Relaxed point defects in ScTaO4 (I41md)

Each is one defect in a periodic cell, named by the atoms that it adds and removes. Nearby atoms may have rearranged, and its site needn't be the most stable one. Unless it was free, the lattice is the bulk crystal's, which may come from another functional.

Ta in place of one O atom (O47Sc12Ta13, charge +6, atomic moments summing to 0.5 μB), loosely relaxed in r2SCAN:
72
Lattice="6.7284 -6.7284 0 3.3642 -3.3642 9.432 -3.3642 -10.0926 3.144" pbc="T T T"
O 6.608 -8.115 1.491
Ta -0.116 -3.418 1.514
Sc 3.439 -6.689 1.622
O -0.051 -5.405 1.576
O 3.439 -8.798 1.825
O 3.397 -4.602 1.88
Ta 3.382 -10.219 3.122
O 5.364 -10.159 3.141
O -1.348 -10.142 3.101
O 1.313 -10.141 3.099
Sc 6.783 -6.978 3.109
O 1.193 -3.203 3.146
Ta 3.039 -3.196 3.134
Sc -0.013 -6.781 3.158
O 2.088 -6.77 3.238
Sc 0.033 -13.457 3.288
O 2.079 -13.5 3.293
O 4.674 -13.519 3.316
O 4.733 -6.461 3.536
O 3.335 -15.575 4.703
Ta 3.387 -13.552 4.674
O 3.311 -11.511 4.732
O 3.386 -8.836 4.703
Ta 3.163 -6.994 4.716
Sc -0.052 -10.064 4.779
Sc 6.576 -10.122 4.836
O 0.156 -8.038 4.823
O 0.115 -5.442 4.842
O 3.259 -4.667 4.756
O 0.063 -12.119 4.894
O 6.676 -7.987 4.903
O 4.852 -13.538 6.096
O 4.792 -6.452 6.115
Ta 0.093 -6.757 6.207
O 2.12 -6.74 6.32
O 1.26 -10.054 6.423
Sc 3.298 -10.135 6.359
Sc 3.135 -3.161 6.426
O -1.332 -10.081 6.461
O 5.35 -10.099 6.468
O 7.904 -10.09 6.492
Ta 6.842 -6.947 6.483
O 2.347 -13.766 6.58
O 6.7 -14.765 7.841
O 6.389 -12.195 7.846
O 0.023 -12.113 7.832
Ta 0.031 -10 7.842
Sc 4.152 -13.049 7.903
Ta 6.601 -10.214 7.925
O 6.6 -8.113 7.928
Sc 3.547 -6.662 7.929
O 3.383 -4.613 7.927
Ta 1.804 -14.916 7.964
O 3.321 -11.336 8.024
O 3.407 -8.758 8.006
O 2.188 -13.707 9.34
O 5.372 -16.851 9.414
O 8.027 -10.157 9.352
O 1.319 -10.062 9.392
Ta 3.317 -10.001 9.435
Ta 3.355 -3.396 9.408
Sc 6.815 -13.439 9.538
O 5.372 -10.093 9.503
O 2.107 -6.719 9.457
O 4.769 -13.52 9.715
O 4.683 -6.722 9.686
O 3.274 -11.505 10.914
O 3.351 -15.542 10.958
Sc 6.764 -16.823 11.069
O 6.774 -14.786 11.122
Ta 3.416 -13.479 11.082
O -0.015 -12.129 11.193

Ta in place of one Sc atom (O128Sc31Ta33, charge +2), loosely relaxed in r2SCAN:
192
Lattice="-13.4569 0 0 0 -13.4569 0 -6.7284 -6.7284 12.576" pbc="T T T"
O -11.444 -13.457 0.005
Ta -6.73 -13.457 0.012
O -2.016 -13.456 0.006
Ta -6.729 -6.728 0.019
Sc -10.094 -10.102 0.073
Sc -3.367 -10.102 0.073
Sc -10.093 -3.356 0.075
Sc -3.365 -3.356 0.075
O -12.167 -10.131 0.185
O -8.029 -10.097 0.17
O -5.43 -10.098 0.169
O -1.292 -10.131 0.186
O -8.029 -3.36 0.171
O -5.429 -3.36 0.169
O -12.167 -3.326 0.185
O -1.291 -3.326 0.186
Sc -10.086 -13.458 1.623
Sc -3.376 -13.457 1.624
O -6.729 -12.126 1.567
Ta -6.73 -10.093 1.577
Ta -13.458 -10.027 1.598
O -13.457 -8.059 1.564
O -6.728 -8.066 1.562
Sc -10.091 -6.729 1.649
Sc -3.368 -6.728 1.649
O -13.457 -5.397 1.564
O -6.728 -5.392 1.564
Ta -13.457 -3.428 1.598
Ta -6.728 -3.365 1.577
O -6.728 -1.332 1.566
O -13.458 -12.163 1.698
O -10.102 -11.399 1.748
O -3.358 -11.398 1.748
O -10.098 -8.797 1.735
O -3.361 -8.797 1.735
O -10.098 -4.66 1.736
O -3.361 -4.66 1.737
O -10.102 -2.059 1.749
O -3.358 -2.059 1.749
O -13.458 -1.293 1.699
O -14.791 -10.082 3.139
O -12.124 -10.082 3.14
Ta -10.089 -10.087 3.148
O -8.066 -10.096 3.135
O -5.392 -10.096 3.137
Ta -3.373 -10.085 3.149
O -14.791 -3.374 3.139
O -12.124 -3.374 3.14
Ta -10.087 -3.371 3.149
O -8.066 -3.36 3.136
O -5.392 -3.36 3.137
Ta -3.372 -3.37 3.15
Ta -13.459 -13.456 3.23
Sc -6.731 -13.459 3.213
Sc -13.458 -6.727 3.231
Sc -6.73 -6.73 3.217
O -11.475 -13.456 3.314
O -8.819 -13.457 3.307
O -4.641 -13.457 3.309
O -1.985 -13.457 3.313
O -11.396 -6.728 3.312
O -8.797 -6.729 3.312
O -4.662 -6.728 3.313
O -2.063 -6.728 3.311
O -10.112 -15.47 4.701
O -3.346 -15.47 4.702
O -10.111 -11.443 4.7
O -3.345 -11.443 4.701
O -10.095 -8.759 4.708
O -3.362 -8.759 4.708
Ta -10.093 -6.729 4.723
Ta -3.365 -6.728 4.722
O -10.095 -4.698 4.708
O -3.362 -4.698 4.708
O -13.457 -14.719 4.774
Ta -10.061 -13.457 4.751
Ta -3.399 -13.456 4.753
O -13.459 -12.193 4.775
Sc -13.461 -10.08 4.792
Sc -6.732 -10.092 4.79
Sc -13.459 -3.376 4.791
Sc -6.731 -3.368 4.79
O -6.729 -14.752 4.884
O -6.729 -12.164 4.883
O -13.458 -8.028 4.884
O -6.73 -8.029 4.882
O -13.458 -5.428 4.885
O -6.73 -5.43 4.881
O -15.459 -13.457 6.258
O -11.455 -13.456 6.257
O -8.774 -13.457 6.267
Ta -6.73 -13.457 6.295
O -4.684 -13.457 6.267
O -15.481 -6.728 6.282
Ta -13.458 -6.728 6.291
O -11.435 -6.728 6.281
O -8.758 -6.728 6.277
Ta -6.73 -6.729 6.284
O -4.701 -6.729 6.275
Sc -16.822 -16.825 6.362
Sc -10.095 -16.826 6.362
Ta -13.458 -13.457 6.374
Sc -16.822 -10.09 6.362
Sc -10.095 -10.091 6.362
O -14.752 -16.803 6.452
O -12.164 -16.804 6.452
O -8.03 -16.818 6.456
O -5.43 -16.819 6.456
O -14.752 -10.109 6.453
O -12.165 -10.109 6.451
O -8.03 -10.098 6.457
O -5.43 -10.098 6.455
O -13.457 -14.778 7.816
O -6.729 -14.789 7.839
O -13.458 -12.134 7.816
O -6.729 -12.128 7.84
O -6.729 -8.065 7.849
Ta -13.458 -16.861 7.871
Ta -6.729 -16.828 7.864
Ta -13.457 -10.052 7.871
Ta -6.729 -10.089 7.864
O -13.457 -8.062 7.853
Sc -16.831 -6.729 7.927
Sc -10.088 -6.729 7.928
O -13.457 -5.394 7.853
O -6.729 -5.395 7.851
O -16.824 -15.518 8.024
O -10.092 -15.518 8.024
Sc -16.81 -13.457 7.957
Sc -10.104 -13.457 7.955
O -16.824 -11.396 8.025
O -10.092 -11.396 8.025
O -16.819 -8.797 8.029
O -10.097 -8.797 8.029
O -16.819 -4.661 8.029
O -10.097 -4.661 8.03
Ta -16.827 -16.817 9.438
O -14.79 -16.805 9.415
O -12.125 -16.806 9.415
Ta -10.088 -16.816 9.438
O -8.062 -16.821 9.425
O -5.397 -16.821 9.425
Ta -16.827 -10.097 9.439
O -14.79 -10.108 9.414
O -12.125 -10.108 9.415
Ta -10.088 -10.097 9.439
O -8.062 -10.092 9.425
O -5.397 -10.093 9.426
Sc -13.457 -13.456 9.54
Sc -6.73 -13.461 9.486
Sc -13.458 -6.728 9.525
Sc -6.731 -6.732 9.478
O -18.119 -13.457 9.599
O -15.519 -13.456 9.604
O -11.395 -13.456 9.603
O -8.796 -13.457 9.598
O -18.129 -6.729 9.604
O -15.525 -6.728 9.598
O -11.391 -6.729 9.599
O -8.788 -6.729 9.603
O -16.822 -18.159 10.99
O -10.093 -18.159 10.99
O -16.828 -15.485 10.998
O -10.085 -15.485 10.998
Ta -16.822 -13.457 11.02
Ta -10.092 -13.457 11.02
O -16.829 -11.428 10.999
O -10.085 -11.428 10.999
O -16.822 -8.755 10.991
O -10.093 -8.755 10.991
Ta -16.817 -6.728 11.001
Ta -10.098 -6.728 11.002
Sc -13.458 -16.819 11.08
Sc -6.729 -16.82 11.082
Sc -13.459 -10.095 11.08
Sc -6.73 -10.096 11.082
O -13.458 -18.887 11.174
O -6.73 -18.891 11.188
O -13.457 -14.754 11.175
O -6.729 -14.761 11.169
O -13.457 -12.16 11.175
O -6.729 -12.155 11.167
O -13.458 -8.027 11.174
O -6.73 -8.024 11.19
O -18.165 -13.456 12.568
O -15.487 -13.456 12.567
O -11.427 -13.456 12.566
O -8.75 -13.456 12.569
Ta -6.729 -13.456 12.554
O -15.492 -6.728 12.568
O -11.425 -6.728 12.567
Ta -6.73 -6.728 12.553

Sc in place of one Ta atom (O128Sc33Ta31, charge -2), relaxed in r2SCAN:
192
Lattice="-13.4569 0 0 0 -13.4569 0 -6.7284 -6.7284 12.576" pbc="T T T"
Sc -13.458 -13.454 0.007
Ta -13.457 -6.725 0.011
Ta -6.729 -6.727 0.01
Sc -10.098 -10.101 0.069
Sc -3.362 -10.101 0.068
Sc -10.097 -3.355 0.069
Sc -3.361 -3.355 0.069
O -12.152 -10.091 0.171
O -8.028 -10.091 0.167
O -5.43 -10.091 0.166
O -1.306 -10.09 0.173
O -12.152 -3.363 0.171
O -8.027 -3.364 0.168
O -5.43 -3.364 0.166
O -1.306 -3.361 0.173
Sc -10.097 -13.456 1.619
Sc -3.366 -13.457 1.619
O -6.728 -12.117 1.567
Ta -13.457 -10.14 1.575
Ta -6.728 -10.097 1.582
O -13.456 -8.052 1.558
O -6.727 -8.061 1.561
Sc -10.101 -6.728 1.645
Sc -3.359 -6.728 1.645
O -13.457 -5.401 1.56
O -6.728 -5.393 1.562
Ta -6.728 -3.358 1.582
Ta -13.456 -3.313 1.575
O -6.727 -1.338 1.566
O -13.457 -12.062 1.68
O -10.09 -11.386 1.746
O -3.368 -11.386 1.746
O -10.084 -8.79 1.73
O -3.375 -8.79 1.73
O -10.083 -4.665 1.731
O -3.374 -4.665 1.731
O -10.09 -2.069 1.746
O -3.369 -2.069 1.746
O -13.455 -1.391 1.679
Ta -10.104 -10.083 3.149
O -8.063 -10.084 3.132
O -5.394 -10.084 3.133
Ta -3.354 -10.083 3.149
Ta -10.104 -3.371 3.149
O -8.063 -3.369 3.132
O -5.394 -3.37 3.133
Ta -3.354 -3.371 3.149
Sc -13.459 -13.456 3.198
Sc -6.73 -13.456 3.22
O -14.804 -10.047 3.15
O -12.11 -10.048 3.151
Sc -13.458 -6.729 3.19
Sc -6.729 -6.728 3.228
O -14.804 -3.404 3.15
O -12.11 -3.405 3.151
O -11.386 -13.454 3.313
O -8.788 -13.456 3.311
O -4.671 -13.455 3.313
O -2.074 -13.456 3.311
O -11.386 -6.727 3.319
O -8.792 -6.727 3.306
O -4.665 -6.727 3.308
O -2.072 -6.728 3.318
O -10.091 -15.486 4.701
O -3.366 -15.486 4.701
Ta -10.09 -13.455 4.711
Ta -3.368 -13.455 4.711
O -10.09 -11.425 4.7
O -3.365 -11.425 4.7
O -10.076 -8.753 4.713
O -3.38 -8.753 4.713
Ta -10.081 -6.727 4.729
Ta -3.375 -6.727 4.729
O -10.075 -4.701 4.712
O -3.379 -4.701 4.712
Sc -13.458 -10.087 4.786
Sc -6.73 -10.089 4.787
Sc -13.458 -3.37 4.785
Sc -6.73 -3.365 4.787
O -13.457 -14.762 4.892
O -6.729 -14.754 4.883
O -13.458 -12.15 4.891
O -6.729 -12.156 4.882
O -13.456 -8.026 4.882
O -6.728 -8.025 4.885
O -13.457 -5.43 4.88
O -6.728 -5.429 4.884
O -15.487 -13.456 6.273
Ta -13.458 -13.456 6.286
O -11.428 -13.455 6.272
O -8.758 -13.455 6.279
Ta -6.729 -13.455 6.302
O -4.699 -13.454 6.278
O -15.482 -6.727 6.268
Ta -13.456 -6.727 6.284
O -11.43 -6.726 6.268
O -8.758 -6.726 6.285
Ta -6.727 -6.726 6.315
O -4.696 -6.726 6.285
Sc -16.824 -16.814 6.359
Sc -10.092 -16.814 6.359
O -8.03 -16.806 6.449
O -5.428 -16.806 6.448
Sc -16.824 -10.099 6.359
Sc -10.092 -10.099 6.359
O -8.03 -10.103 6.448
O -5.428 -10.104 6.447
O -14.757 -16.82 6.452
O -12.158 -16.821 6.451
O -14.757 -10.091 6.452
O -12.158 -10.092 6.451
O -13.456 -14.791 7.849
O -6.728 -14.785 7.846
O -6.728 -12.123 7.845
O -13.456 -8.066 7.841
O -6.727 -8.075 7.829
O -13.457 -5.389 7.842
O -6.727 -5.377 7.829
Ta -13.457 -16.82 7.865
Ta -6.728 -16.823 7.864
Sc -16.819 -13.455 7.928
Sc -10.099 -13.456 7.928
O -13.457 -12.121 7.85
Ta -13.457 -10.092 7.865
Ta -6.728 -10.085 7.864
O -16.808 -15.516 8.019
O -10.108 -15.516 8.019
O -16.807 -11.395 8.02
O -10.107 -11.395 8.02
O -16.815 -8.798 8.019
O -10.099 -8.798 8.018
Sc -16.787 -6.727 7.952
Sc -10.123 -6.727 7.951
O -16.815 -4.655 8.02
O -10.099 -4.656 8.02
Ta -16.826 -16.819 9.435
O -14.789 -16.812 9.417
O -12.125 -16.813 9.417
Ta -10.089 -16.819 9.435
O -8.073 -16.792 9.4
O -5.384 -16.793 9.401
Ta -16.826 -10.09 9.435
O -14.789 -10.097 9.417
O -12.125 -10.097 9.417
Ta -10.089 -10.09 9.435
O -8.073 -10.115 9.399
O -5.384 -10.116 9.4
Sc -13.458 -13.457 9.502
Sc -6.729 -13.453 9.526
Sc -13.456 -6.729 9.505
O -18.115 -13.454 9.596
O -15.519 -13.455 9.597
O -11.396 -13.455 9.598
O -8.799 -13.455 9.594
O -18.093 -6.726 9.57
O -15.507 -6.727 9.599
O -11.405 -6.727 9.598
O -8.817 -6.727 9.57
Sc -6.726 -6.724 9.571
O -16.809 -18.143 10.978
O -10.102 -18.143 10.977
O -16.813 -15.482 10.993
O -10.1 -15.482 10.992
Ta -16.823 -13.455 11.01
Ta -10.09 -13.455 11.01
O -16.812 -11.428 10.992
O -10.099 -11.428 10.992
O -16.81 -8.767 10.979
O -10.103 -8.767 10.978
Ta -16.858 -6.726 11.025
Ta -10.053 -6.727 11.024
O -6.729 -18.845 11.065
Sc -6.731 -16.877 11.076
Sc -13.458 -16.822 11.075
Sc -13.458 -10.091 11.075
Sc -6.73 -10.029 11.076
O -6.727 -8.062 11.065
O -13.457 -18.88 11.168
O -13.457 -14.755 11.172
O -6.728 -14.753 11.172
O -13.457 -12.158 11.171
O -6.729 -12.153 11.172
O -13.457 -8.033 11.17
O -18.145 -13.453 12.56
O -15.483 -13.455 12.567
O -11.43 -13.455 12.565
O -8.769 -13.455 12.561
O -18.061 -6.726 12.556
O -15.46 -6.727 12.564
Ta -13.457 -6.727 12.575
O -11.453 -6.726 12.562
O -8.854 -6.727 12.558
